Relaxed structures from a DFT study of these cases:
- H2 adsorbed on hydroxylated monoclinic ZrO2(-111), with 4.5 bridging OH per nm², carrying the product of Mo(CO)6 → Mo(CO)5* + CO
- the reaction Mo(CO)5* + H2 → Mo(CO)5(H2) (which leaves the surface) on hydroxylated monoclinic ZrO2(-111), with 4.5 bridging OH per nm², carrying the product of Mo(CO)6 → Mo(CO)5* + CO
- the reaction Mo(CO)5* + H2 → Mo(CO)4(H2)* + CO on hydroxylated monoclinic ZrO2(-111), with 4.5 bridging OH per nm², carrying the product of Mo(CO)6 → Mo(CO)5* + CO

They can include metastable forms and reference structures, such as a clean host or a free molecule. Learned potentials proposed many of the starting structures, and made any amorphous part.

A slab (C5H14MoO83Zr36), relaxed in r2SCAN+rVV10 with the first 45 atoms held:
139
Lattice="11.9703 0 0 -4.9808 11.1149 0 0 0 30" pbc="T T F"
H 0.136 2.003 6.001
H 6.455 5.707 6.001
H 0.808 9.414 6
H 7.439 2.71 6.131
H 1.79 6.416 6.131
H -3.862 10.115 6.135
O -0.314 2.757 6.399
O 6.005 6.461 6.4
O 0.357 10.167 6.4
O 7.946 3.331 6.665
O 2.297 7.037 6.664
O -3.355 10.739 6.665
O 10.665 0.424 7.316
O 5.014 4.129 7.315
O -0.636 7.834 7.316
O 4.15 0.677 7.63
O 8.146 0.699 7.563
Zr 9.684 2.355 7.648
O -1.501 4.382 7.631
O 2.496 4.404 7.561
Zr 4.033 6.059 7.648
O -3.154 8.109 7.562
O 4.819 8.087 7.63
Zr -1.617 9.764 7.648
Zr 3.741 2.632 8.046
Zr -1.91 6.337 8.046
Zr 4.411 10.042 8.046
Zr 6.226 0.108 8.101
Zr 0.575 3.813 8.1
Zr 6.894 7.518 8.101
O 1.75 2.014 8.175
O 8.07 5.719 8.178
O 2.42 9.424 8.178
Zr 0.501 0.4 8.405
Zr 6.821 4.106 8.405
Zr 1.17 7.811 8.405
O 5.89 2.14 8.743
O 0.24 5.845 8.743
O 6.559 9.55 8.743
O -0.659 2.231 9.026
O 5.661 5.936 9.027
O 0.01 9.641 9.027
O 8.57 3.07 9.241
O 2.919 6.775 9.241
O -2.731 10.48 9.24
O 3.797 3.017 9.984
O -1.852 6.721 9.988
O 4.471 10.43 9.992
O 6.688 0.194 10.318
O 1.034 3.901 10.311
O 7.353 7.608 10.321
O 0.24 0.314 10.542
O 6.562 4.021 10.546
O 0.912 7.727 10.547
Zr 5.559 2.03 10.843
Zr -0.089 5.737 10.845
Zr 6.224 9.445 10.861
O 4.247 0.461 11.008
O -1.407 4.17 11.005
O 4.913 7.878 11.007
Zr -0.278 2.335 11.144
Zr 6.037 6.047 11.172
Zr 0.39 9.753 11.173
Zr 8.619 3.559 11.262
Zr 2.968 7.267 11.262
Zr -2.679 10.963 11.259
O 9.751 1.733 11.437
O 4.093 5.434 11.422
O -1.556 9.134 11.42
Zr 8.436 0.154 11.591
Zr 2.777 3.865 11.581
Zr -2.877 7.569 11.586
O 1.776 1.873 11.873
O 8.1 5.58 11.88
O 2.447 9.293 11.889
O 7.304 1.99 12.098
O 1.654 5.7 12.106
O -3.996 9.405 12.111
O 4.524 2.872 12.432
O -1.115 6.578 12.446
O 5.211 10.298 12.471
O -0.197 2.883 13.164
O 6.103 6.562 13.191
O 0.445 10.245 13.202
O 8.982 3.672 13.418
O 3.346 7.38 13.39
O -2.304 11.072 13.391
O 8.109 0.062 13.703
O 2.447 3.752 13.688
O -3.207 7.452 13.693
Zr 1.553 1.77 14.017
Zr 7.849 5.489 14.02
Zr 2.193 9.196 14.035
O 0.251 0.197 14.221
O 6.561 3.896 14.182
O 0.936 7.585 14.241
Zr 7.722 2.081 14.296
Zr 2.128 5.801 14.317
Zr -3.553 9.497 14.322
Zr 4.584 3.271 14.377
Zr -1.053 6.97 14.385
Zr 5.262 10.709 14.436
Zr -1.274 3.572 14.704
O 5.808 1.49 14.818
O 9.789 1.621 14.834
O 0.203 5.2 14.838
O 4.188 5.242 14.758
Zr 4.975 7.27 14.776
O -1.476 8.925 14.786
O 6.501 8.908 14.838
Zr -0.685 10.951 14.791
O 3.314 1.759 15.121
O -2.318 5.439 15.12
O 3.989 9.183 15.113
O 0.407 2.551 15.727
O 1.04 9.956 15.748
O 6.697 6.237 15.765
O 3.012 6.848 16.022
O -2.68 10.549 16.015
O 8.186 3.088 16.167
H 0.892 3.127 16.328
H 1.837 0.162 16.443
H 7.547 3.785 16.354
H 7.202 6.794 16.367
H 2.561 7.58 16.457
H 1.48 10.413 16.472
H 5.039 3.964 16.837
H 5.141 3.224 16.926
O 5.639 11.059 16.98
C 10.047 0.869 17.393
C -1.331 3.608 18.13
Mo 8.994 2.389 18.168
O -0.382 4.25 18.215
C 7.425 1.101 18.334
O 6.58 0.328 18.431
C 7.905 3.918 19.044
O 7.327 4.745 19.58
C 9.597 1.824 19.96
O 9.944 1.493 21.006

A slab (C5H14MoO83Zr36), relaxed in r2SCAN+rVV10 with the first 45 atoms held:
139
Lattice="11.9703 0 0 -4.9808 11.1149 0 0 0 30" pbc="T T F"
H 0.136 2.003 6.001
H 6.455 5.707 6.001
H 0.808 9.414 6
H 7.439 2.71 6.131
H 1.79 6.416 6.131
H -3.862 10.115 6.135
O -0.314 2.757 6.399
O 6.005 6.461 6.4
O 0.357 10.167 6.4
O 7.946 3.331 6.665
O 2.297 7.037 6.664
O -3.355 10.739 6.665
O 10.665 0.424 7.316
O 5.014 4.129 7.315
O -0.636 7.834 7.316
O 4.15 0.677 7.63
O 8.146 0.699 7.563
Zr 9.684 2.355 7.648
O -1.501 4.382 7.631
O 2.496 4.404 7.561
Zr 4.033 6.059 7.648
O -3.154 8.109 7.562
O 4.819 8.087 7.63
Zr -1.617 9.764 7.648
Zr 3.741 2.632 8.046
Zr -1.91 6.337 8.046
Zr 4.411 10.042 8.046
Zr 6.226 0.108 8.101
Zr 0.575 3.813 8.1
Zr 6.894 7.518 8.101
O 1.75 2.014 8.175
O 8.07 5.719 8.178
O 2.42 9.424 8.178
Zr 0.501 0.4 8.405
Zr 6.821 4.106 8.405
Zr 1.17 7.811 8.405
O 5.89 2.14 8.743
O 0.24 5.845 8.743
O 6.559 9.55 8.743
O -0.659 2.231 9.026
O 5.661 5.936 9.027
O 0.01 9.641 9.027
O 8.57 3.07 9.241
O 2.919 6.775 9.241
O -2.731 10.48 9.24
O 3.797 3.016 9.982
O -1.852 6.723 9.987
O 4.471 10.429 9.993
O 6.689 0.193 10.318
O 1.032 3.901 10.309
O 7.353 7.608 10.321
O 0.239 0.314 10.542
O 6.563 4.02 10.545
O 0.912 7.728 10.547
Zr 5.562 2.028 10.839
Zr -0.09 5.738 10.844
Zr 6.224 9.445 10.861
O 4.248 0.461 11.007
O -1.407 4.17 11.004
O 4.913 7.877 11.009
Zr -0.279 2.335 11.146
Zr 6.037 6.047 11.172
Zr 0.39 9.753 11.176
Zr 8.62 3.56 11.263
Zr 2.968 7.266 11.263
Zr -2.679 10.965 11.259
O 9.75 1.732 11.437
O 4.093 5.433 11.421
O -1.556 9.135 11.422
Zr 8.436 0.153 11.594
Zr 2.773 3.867 11.575
Zr -2.877 7.57 11.585
O 1.776 1.874 11.872
O 8.1 5.581 11.879
O 2.448 9.292 11.893
O 7.303 1.99 12.099
O 1.653 5.7 12.103
O -3.995 9.406 12.111
O 4.524 2.873 12.424
O -1.116 6.579 12.444
O 5.211 10.298 12.471
O -0.198 2.884 13.165
O 6.1 6.557 13.193
O 0.446 10.249 13.205
O 8.983 3.673 13.417
O 3.35 7.372 13.392
O -2.302 11.075 13.392
O 8.11 0.062 13.706
O 2.449 3.754 13.68
O -3.207 7.454 13.692
Zr 1.553 1.772 14.018
Zr 7.852 5.491 14.02
Zr 2.195 9.193 14.038
O 0.252 0.197 14.219
O 6.563 3.897 14.182
O 0.936 7.585 14.235
Zr 7.724 2.083 14.297
Zr 2.128 5.798 14.321
Zr -3.552 9.499 14.323
Zr 4.584 3.269 14.36
Zr -1.052 6.972 14.383
Zr 5.264 10.708 14.437
Zr -1.276 3.572 14.708
O 5.808 1.499 14.824
O 9.79 1.621 14.832
O 0.204 5.201 14.839
O 4.19 5.229 14.78
Zr 4.976 7.261 14.782
O -1.474 8.927 14.787
O 6.503 8.909 14.839
Zr -0.684 10.955 14.795
O 3.316 1.766 15.121
O -2.315 5.442 15.118
O 3.993 9.179 15.112
O 0.409 2.55 15.724
O 1.044 9.959 15.75
O 6.708 6.241 15.762
O 3.003 6.849 16.018
O -2.676 10.553 16.014
O 8.202 3.105 16.159
H 0.889 3.113 16.34
H 7.568 3.808 16.347
H 1.842 0.166 16.446
H 7.211 6.798 16.365
H 2.553 7.576 16.463
H 1.487 10.403 16.48
O 5.608 11.051 16.978
C 10.009 0.856 17.395
H 3.511 9.235 17.744
C -1.297 3.55 18.144
Mo 8.988 2.397 18.166
O -0.329 4.162 18.249
C 7.337 1.203 18.337
O 6.432 0.505 18.446
H 3.12 9.163 18.374
C 7.98 3.987 19.037
O 7.46 4.852 19.57
C 9.555 1.805 19.961
O 9.883 1.455 21.007

A slab (C5H12MoO83Zr36), relaxed in r2SCAN+rVV10 with the first 45 atoms held:
137
Lattice="11.9703 0 0 -4.9808 11.1149 0 0 0 30" pbc="T T F"
H 0.136 2.003 6.001
H 6.455 5.707 6.001
H 0.808 9.414 6
H 7.439 2.71 6.131
H 1.79 6.416 6.131
H -3.862 10.115 6.135
O -0.314 2.757 6.399
O 6.005 6.461 6.4
O 0.357 10.167 6.4
O 7.946 3.331 6.665
O 2.297 7.037 6.664
O -3.355 10.739 6.665
O 10.665 0.424 7.316
O 5.014 4.129 7.315
O -0.636 7.834 7.316
O 4.15 0.677 7.63
O 8.146 0.699 7.563
Zr 9.684 2.355 7.648
O -1.501 4.382 7.631
O 2.496 4.404 7.561
Zr 4.033 6.059 7.648
O -3.154 8.109 7.562
O 4.819 8.087 7.63
Zr -1.617 9.764 7.648
Zr 3.741 2.632 8.046
Zr -1.91 6.337 8.046
Zr 4.411 10.042 8.046
Zr 6.226 0.108 8.101
Zr 0.575 3.813 8.1
Zr 6.894 7.518 8.101
O 1.75 2.014 8.175
O 8.07 5.719 8.178
O 2.42 9.424 8.178
Zr 0.501 0.4 8.405
Zr 6.821 4.106 8.405
Zr 1.17 7.811 8.405
O 5.89 2.14 8.743
O 0.24 5.845 8.743
O 6.559 9.55 8.743
O -0.659 2.231 9.026
O 5.661 5.936 9.027
O 0.01 9.641 9.027
O 8.57 3.07 9.241
O 2.919 6.775 9.241
O -2.731 10.48 9.24
O 3.797 3.017 9.982
O -1.852 6.722 9.988
O 4.471 10.43 9.993
O 6.689 0.192 10.318
O 1.032 3.901 10.309
O 7.353 7.608 10.322
O 0.239 0.313 10.542
O 6.563 4.02 10.545
O 0.912 7.728 10.547
Zr 5.562 2.028 10.839
Zr -0.09 5.738 10.845
Zr 6.223 9.445 10.862
O 4.248 0.461 11.008
O -1.408 4.17 11.006
O 4.913 7.877 11.009
Zr -0.278 2.334 11.144
Zr 6.037 6.047 11.173
Zr 0.39 9.753 11.175
Zr 8.619 3.559 11.264
Zr 2.968 7.266 11.263
Zr -2.678 10.964 11.259
O 9.75 1.733 11.438
O 4.092 5.434 11.421
O -1.556 9.134 11.421
Zr 8.436 0.153 11.594
Zr 2.773 3.867 11.575
Zr -2.877 7.569 11.586
O 1.776 1.873 11.87
O 8.099 5.58 11.882
O 2.448 9.292 11.893
O 7.303 1.99 12.099
O 1.653 5.7 12.103
O -3.995 9.406 12.111
O 4.524 2.875 12.424
O -1.116 6.578 12.446
O 5.211 10.299 12.471
O -0.196 2.884 13.163
O 6.099 6.555 13.194
O 0.446 10.247 13.204
O 8.98 3.671 13.421
O 3.349 7.373 13.392
O -2.301 11.075 13.391
O 8.11 0.063 13.707
O 2.449 3.754 13.679
O -3.208 7.452 13.693
Zr 1.554 1.772 14.016
Zr 7.85 5.49 14.023
Zr 2.195 9.194 14.038
O 0.252 0.198 14.217
O 6.562 3.896 14.191
O 0.936 7.584 14.236
Zr 7.724 2.082 14.302
Zr 2.129 5.799 14.32
Zr -3.552 9.498 14.321
Zr 4.582 3.269 14.36
Zr -1.053 6.971 14.384
Zr 5.264 10.708 14.437
Zr -1.27 3.573 14.704
O 5.803 1.496 14.818
O 9.79 1.624 14.835
O 0.205 5.2 14.837
O 4.187 5.23 14.783
Zr 4.975 7.264 14.783
O -1.476 8.925 14.785
O 6.503 8.909 14.836
Zr -0.684 10.955 14.793
O 3.314 1.768 15.122
O -2.315 5.438 15.12
O 3.992 9.181 15.112
O 0.41 2.552 15.724
O 1.041 9.958 15.747
O 6.707 6.245 15.763
O 3.005 6.855 16.02
O -2.676 10.553 16.013
O 8.176 3.075 16.18
H 0.894 3.121 16.332
H 1.842 0.166 16.444
H 7.537 3.772 16.371
H 7.211 6.802 16.365
H 2.554 7.588 16.453
H 1.474 10.393 16.489
O 5.66 11.059 16.968
C 10.069 0.869 17.383
C -1.324 3.609 18.122
Mo 9.013 2.376 18.17
O -0.375 4.253 18.203
C 7.468 1.06 18.344
O 6.647 0.262 18.443
C 7.917 3.886 19.079
O 7.343 4.695 19.645
C 9.644 1.808 19.95
O 10.008 1.477 20.99

A slab (C4H14MoO82Zr36), relaxed in r2SCAN+rVV10 with the first 45 atoms held:
137
Lattice="11.9703 0 0 -4.9808 11.1149 0 0 0 30" pbc="T T F"
H 0.136 2.003 6.001
H 6.455 5.707 6.001
H 0.808 9.414 6
H 7.439 2.71 6.131
H 1.79 6.416 6.131
H -3.862 10.115 6.135
O -0.314 2.757 6.399
O 6.005 6.461 6.4
O 0.357 10.167 6.4
O 7.946 3.331 6.665
O 2.297 7.037 6.664
O -3.355 10.739 6.665
O 10.665 0.424 7.316
O 5.014 4.129 7.315
O -0.636 7.834 7.316
O 4.15 0.677 7.63
O 8.146 0.699 7.563
Zr 9.684 2.355 7.648
O -1.501 4.382 7.631
O 2.496 4.404 7.561
Zr 4.033 6.059 7.648
O -3.154 8.109 7.562
O 4.819 8.087 7.63
Zr -1.617 9.764 7.648
Zr 3.741 2.632 8.046
Zr -1.91 6.337 8.046
Zr 4.411 10.042 8.046
Zr 6.226 0.108 8.101
Zr 0.575 3.813 8.1
Zr 6.894 7.518 8.101
O 1.75 2.014 8.175
O 8.07 5.719 8.178
O 2.42 9.424 8.178
Zr 0.501 0.4 8.405
Zr 6.821 4.106 8.405
Zr 1.17 7.811 8.405
O 5.89 2.14 8.743
O 0.24 5.845 8.743
O 6.559 9.55 8.743
O -0.659 2.231 9.026
O 5.661 5.936 9.027
O 0.01 9.641 9.027
O 8.57 3.07 9.241
O 2.919 6.775 9.241
O -2.731 10.48 9.24
O 3.797 3.015 9.983
O -1.852 6.723 9.987
O 4.47 10.431 9.994
O 6.69 0.194 10.319
O 1.032 3.899 10.307
O 7.352 7.608 10.323
O 0.24 0.314 10.541
O 6.562 4.019 10.545
O 0.912 7.728 10.548
Zr 5.564 2.028 10.841
Zr -0.09 5.736 10.843
Zr 6.221 9.447 10.863
O 4.248 0.462 11.008
O -1.409 4.169 11.004
O 4.912 7.878 11.009
Zr -0.278 2.333 11.139
Zr 6.036 6.047 11.171
Zr 0.392 9.753 11.176
Zr 8.617 3.556 11.264
Zr 2.966 7.268 11.264
Zr -2.677 10.964 11.258
O 9.751 1.734 11.439
O 4.091 5.434 11.419
O -1.555 9.133 11.423
Zr 8.437 0.154 11.6
Zr 2.774 3.867 11.575
Zr -2.878 7.569 11.584
O 1.778 1.873 11.872
O 8.098 5.578 11.881
O 2.448 9.294 11.894
O 7.302 1.99 12.106
O 1.652 5.697 12.102
O -3.994 9.408 12.11
O 4.528 2.881 12.427
O -1.121 6.57 12.444
O 5.214 10.301 12.473
O -0.187 2.895 13.154
O 6.096 6.549 13.192
O 0.446 10.254 13.203
O 8.971 3.669 13.424
O 3.35 7.371 13.391
O -2.302 11.078 13.391
O 8.114 0.065 13.713
O 2.448 3.755 13.682
O -3.211 7.452 13.689
Zr 1.554 1.771 14.016
Zr 7.846 5.493 14.022
Zr 2.192 9.196 14.044
O 0.253 0.203 14.223
O 6.567 3.896 14.225
O 0.933 7.577 14.213
Zr 7.724 2.078 14.321
Zr 2.129 5.8 14.316
Zr -3.551 9.5 14.318
Zr 4.583 3.269 14.364
Zr -1.053 6.974 14.379
Zr 5.264 10.707 14.445
Zr -1.271 3.573 14.683
O 5.799 1.5 14.813
O 9.806 1.628 14.825
O 4.186 5.232 14.786
Zr 4.974 7.264 14.781
O -1.482 8.923 14.779
O 6.504 8.907 14.828
Zr -0.681 10.956 14.793
O 0.209 5.202 14.859
O 3.31 1.771 15.126
O -2.315 5.439 15.117
O 3.992 9.175 15.109
O 0.396 2.568 15.742
O 1.03 9.95 15.72
O 6.709 6.258 15.763
O 2.997 6.857 16.019
O -2.672 10.55 16.013
O 8.22 3.064 16.211
H 0.92 3.183 16.266
H 7.212 6.844 16.339
H 1.845 0.161 16.448
H 7.591 3.769 16.403
H 2.556 7.593 16.458
H 1.392 10.224 16.575
O 5.659 11 16.937
C 10.018 0.771 17.376
H 10.401 3.326 18.05
C 7.533 0.635 18.241
Mo 8.783 2.106 18.179
H 9.849 3.854 18.235
O 1.838 10.831 18.302
C 7.333 3.237 19.128
O 6.5 3.743 19.725
C 9.409 1.53 19.949
O 9.771 1.183 20.987

A slab (C5H14MoO83Zr36), relaxed in r2SCAN+rVV10 with the first 45 atoms held:
139
Lattice="11.9703 0 0 -4.9808 11.1149 0 0 0 30" pbc="T T F"
H 0.136 2.003 6.001
H 6.455 5.707 6.001
H 0.808 9.414 6
H 7.439 2.71 6.131
H 1.79 6.416 6.131
H -3.862 10.115 6.135
O -0.314 2.757 6.399
O 6.005 6.461 6.4
O 0.357 10.167 6.4
O 7.946 3.331 6.665
O 2.297 7.037 6.664
O -3.355 10.739 6.665
O 10.665 0.424 7.316
O 5.014 4.129 7.315
O -0.636 7.834 7.316
O 4.15 0.677 7.63
O 8.146 0.699 7.563
Zr 9.684 2.355 7.648
O -1.501 4.382 7.631
O 2.496 4.404 7.561
Zr 4.033 6.059 7.648
O -3.154 8.109 7.562
O 4.819 8.087 7.63
Zr -1.617 9.764 7.648
Zr 3.741 2.632 8.046
Zr -1.91 6.337 8.046
Zr 4.411 10.042 8.046
Zr 6.226 0.108 8.101
Zr 0.575 3.813 8.1
Zr 6.894 7.518 8.101
O 1.75 2.014 8.175
O 8.07 5.719 8.178
O 2.42 9.424 8.178
Zr 0.501 0.4 8.405
Zr 6.821 4.106 8.405
Zr 1.17 7.811 8.405
O 5.89 2.14 8.743
O 0.24 5.845 8.743
O 6.559 9.55 8.743
O -0.659 2.231 9.026
O 5.661 5.936 9.027
O 0.01 9.641 9.027
O 8.57 3.07 9.241
O 2.919 6.775 9.241
O -2.731 10.48 9.24
O 3.797 3.022 9.977
O -1.854 6.715 9.991
O 4.469 10.432 9.994
O 6.687 0.186 10.313
O 1.029 3.903 10.308
O 7.354 7.603 10.325
O 0.238 0.312 10.542
O 6.564 4.022 10.546
O 0.915 7.729 10.547
Zr 5.566 2.025 10.837
Zr -0.092 5.737 10.845
Zr 6.221 9.447 10.863
O 4.248 0.459 11.007
O -1.407 4.168 11.023
O 4.914 7.878 11.01
Zr -0.278 2.335 11.147
Zr 6.041 6.043 11.174
Zr 0.39 9.751 11.17
Zr 8.615 3.548 11.275
Zr 2.97 7.267 11.259
Zr -2.678 10.961 11.252
O 9.754 1.73 11.441
O 4.093 5.436 11.421
O -1.559 9.131 11.414
Zr 8.432 0.16 11.598
Zr 2.773 3.869 11.567
Zr -2.877 7.565 11.59
O 1.778 1.873 11.859
O 8.106 5.568 11.895
O 2.454 9.295 11.894
O 7.301 1.985 12.083
O 1.653 5.705 12.106
O -3.995 9.403 12.111
O 4.514 2.871 12.411
O -1.104 6.59 12.448
O 5.211 10.306 12.472
O -0.197 2.866 13.175
O 6.099 6.556 13.19
O 0.446 10.23 13.196
O 3.346 7.375 13.392
O -2.299 11.068 13.384
O 8.984 3.64 13.455
O 8.124 0.077 13.722
O 2.449 3.753 13.673
O -3.205 7.45 13.695
Zr 1.56 1.764 14.001
Zr 7.844 5.476 14.033
Zr 2.196 9.195 14.029
O 0.255 0.192 14.214
O 6.55 3.894 14.163
Zr 4.577 3.262 14.344
Zr 2.139 5.8 14.318
O 0.943 7.593 14.278
Zr -3.553 9.492 14.316
Zr 7.725 2.089 14.358
Zr -1.052 6.966 14.387
Zr 5.264 10.721 14.436
Zr -1.248 3.564 14.734
O 5.773 1.476 14.778
O 0.215 5.196 14.845
O 4.186 5.228 14.78
Zr 4.979 7.269 14.775
O -1.47 8.92 14.8
O 6.503 8.904 14.826
Zr -0.688 10.955 14.779
O 9.814 1.619 14.94
O 3.308 1.766 15.122
O -2.317 5.434 15.105
O 3.994 9.186 15.113
O 0.465 2.529 15.725
O 6.697 6.252 15.762
O 1.064 9.997 15.769
O 3.02 6.854 16.028
O -2.686 10.553 16.013
O 7.975 2.898 16.257
H 0.972 3.125 16.285
H 7.216 6.82 16.342
H 1.576 10.637 16.275
H 1.833 0.187 16.406
H 2.564 7.603 16.429
H 7.319 3.56 16.502
O 5.784 10.814 16.964
O -1.334 3.911 17.368
C 10.331 0.364 17.802
H 8.072 1.896 18.007
C 10.248 3.096 18.082
H 7.773 1.482 18.636
Mo 9.629 1.568 19.249
C -0.561 1.509 20.137
C 4.043 11.035 20.337
O 0.471 1.475 20.636
C 8.948 2.871 20.708
O 3.741 10.106 20.925
O 8.612 3.601 21.516

A slab (C5H14MoO83Zr36), relaxed in r2SCAN+rVV10 with the first 45 atoms held:
139
Lattice="11.9703 0 0 -4.9808 11.1149 0 0 0 30" pbc="T T F"
H 0.136 2.003 6.001
H 6.455 5.707 6.001
H 0.808 9.414 6
H 7.439 2.71 6.131
H 1.79 6.416 6.131
H -3.862 10.115 6.135
O -0.314 2.757 6.399
O 6.005 6.461 6.4
O 0.357 10.167 6.4
O 7.946 3.331 6.665
O 2.297 7.037 6.664
O -3.355 10.739 6.665
O 10.665 0.424 7.316
O 5.014 4.129 7.315
O -0.636 7.834 7.316
O 4.15 0.677 7.63
O 8.146 0.699 7.563
Zr 9.684 2.355 7.648
O -1.501 4.382 7.631
O 2.496 4.404 7.561
Zr 4.033 6.059 7.648
O -3.154 8.109 7.562
O 4.819 8.087 7.63
Zr -1.617 9.764 7.648
Zr 3.741 2.632 8.046
Zr -1.91 6.337 8.046
Zr 4.411 10.042 8.046
Zr 6.226 0.108 8.101
Zr 0.575 3.813 8.1
Zr 6.894 7.518 8.101
O 1.75 2.014 8.175
O 8.07 5.719 8.178
O 2.42 9.424 8.178
Zr 0.501 0.4 8.405
Zr 6.821 4.106 8.405
Zr 1.17 7.811 8.405
O 5.89 2.14 8.743
O 0.24 5.845 8.743
O 6.559 9.55 8.743
O -0.659 2.231 9.026
O 5.661 5.936 9.027
O 0.01 9.641 9.027
O 8.57 3.07 9.241
O 2.919 6.775 9.241
O -2.731 10.48 9.24
O 3.797 3.017 9.983
O -1.851 6.721 9.988
O 4.472 10.43 9.992
O 6.688 0.193 10.317
O 1.034 3.901 10.311
O 7.353 7.608 10.321
O 0.24 0.314 10.542
O 6.563 4.021 10.546
O 0.912 7.727 10.547
Zr 5.559 2.03 10.843
Zr -0.089 5.737 10.845
Zr 6.224 9.445 10.861
O 4.247 0.461 11.008
O -1.407 4.17 11.005
O 4.913 7.878 11.007
Zr -0.277 2.335 11.144
Zr 6.037 6.047 11.172
Zr 0.39 9.753 11.173
Zr 8.62 3.559 11.262
Zr 2.968 7.267 11.262
Zr -2.679 10.963 11.259
O 9.751 1.733 11.437
O 4.093 5.434 11.422
O -1.556 9.134 11.42
Zr 8.436 0.154 11.591
Zr 2.777 3.865 11.581
Zr -2.876 7.569 11.586
O 1.776 1.873 11.873
O 8.1 5.58 11.881
O 2.447 9.294 11.889
O 7.304 1.99 12.097
O 1.655 5.7 12.106
O -3.996 9.405 12.111
O 4.524 2.872 12.432
O -1.115 6.578 12.446
O 5.211 10.298 12.471
O -0.197 2.883 13.164
O 6.104 6.563 13.191
O 0.445 10.246 13.202
O 8.982 3.672 13.418
O 3.347 7.38 13.39
O -2.304 11.072 13.391
O 8.11 0.063 13.703
O 2.447 3.752 13.688
O -3.207 7.452 13.693
Zr 1.553 1.77 14.017
Zr 7.849 5.489 14.021
Zr 2.193 9.196 14.035
O 0.251 0.197 14.22
O 6.561 3.896 14.18
O 0.936 7.586 14.241
Zr 7.722 2.081 14.296
Zr 2.128 5.801 14.316
Zr -3.553 9.497 14.322
Zr 4.584 3.271 14.376
Zr -1.053 6.97 14.385
Zr 5.262 10.709 14.436
Zr -1.273 3.572 14.704
O 5.808 1.49 14.816
O 9.789 1.622 14.834
O 0.203 5.2 14.838
O 4.188 5.242 14.757
Zr 4.975 7.271 14.776
O -1.476 8.925 14.786
O 6.501 8.909 14.838
Zr -0.685 10.952 14.79
O 3.314 1.76 15.121
O -2.317 5.439 15.12
O 3.989 9.184 15.113
O 0.407 2.551 15.727
O 1.041 9.957 15.748
O 6.697 6.237 15.765
O 3.012 6.848 16.022
O -2.68 10.549 16.015
O 8.182 3.086 16.167
H 0.892 3.126 16.329
H 1.836 0.162 16.443
H 7.541 3.782 16.354
H 7.201 6.792 16.368
H 2.561 7.58 16.457
H 1.481 10.412 16.473
H 5.04 3.965 16.837
H 5.14 3.225 16.926
O 5.642 11.063 16.98
C 10.05 0.873 17.391
C -1.329 3.613 18.125
Mo 8.998 2.393 18.167
O -0.379 4.254 18.21
C 7.433 1.1 18.337
O 6.592 0.322 18.436
C 7.903 3.921 19.041
O 7.322 4.745 19.577
C 9.605 1.832 19.958
O 9.957 1.505 21.004
